Relaxed crystal structures

UPtAs (P63/mmc), relaxed in r2SCAN:
{"group": "P6_3/mmc", "cell": {"a": 4.309, "c": 7.916}, "sites": [["U", "2a", 0, 0, 0], ["Pt", "2c", "1/3", "2/3", 0.25], ["As", "2d", "1/3", "2/3", 0.75]]}

UPtAsH (P3m1), relaxed in r2SCAN:
{"group": "P3m1", "cell": {"a": 4.343, "c": 3.964}, "sites": [["U", "1a", 0, 0, 0], ["Pt", "1b", "1/3", "2/3", 0.5404], ["As", "1c", "2/3", "1/3", 0.4511], ["H", "1b", "1/3", "2/3", -0.0117]]}

UPtAs (P63/mmc), relaxed in BEEF-vdW:
{"group": "P6_3/mmc", "cell": {"a": 4.373, "c": 15.332}, "sites": [["U", "2a", 0, 0, 0], ["U", "2b", 0, 0, 0.25], ["Pt", "4f", "1/3", "2/3", 0.1423], ["As", "4f", "1/3", "2/3", 0.6145]]}
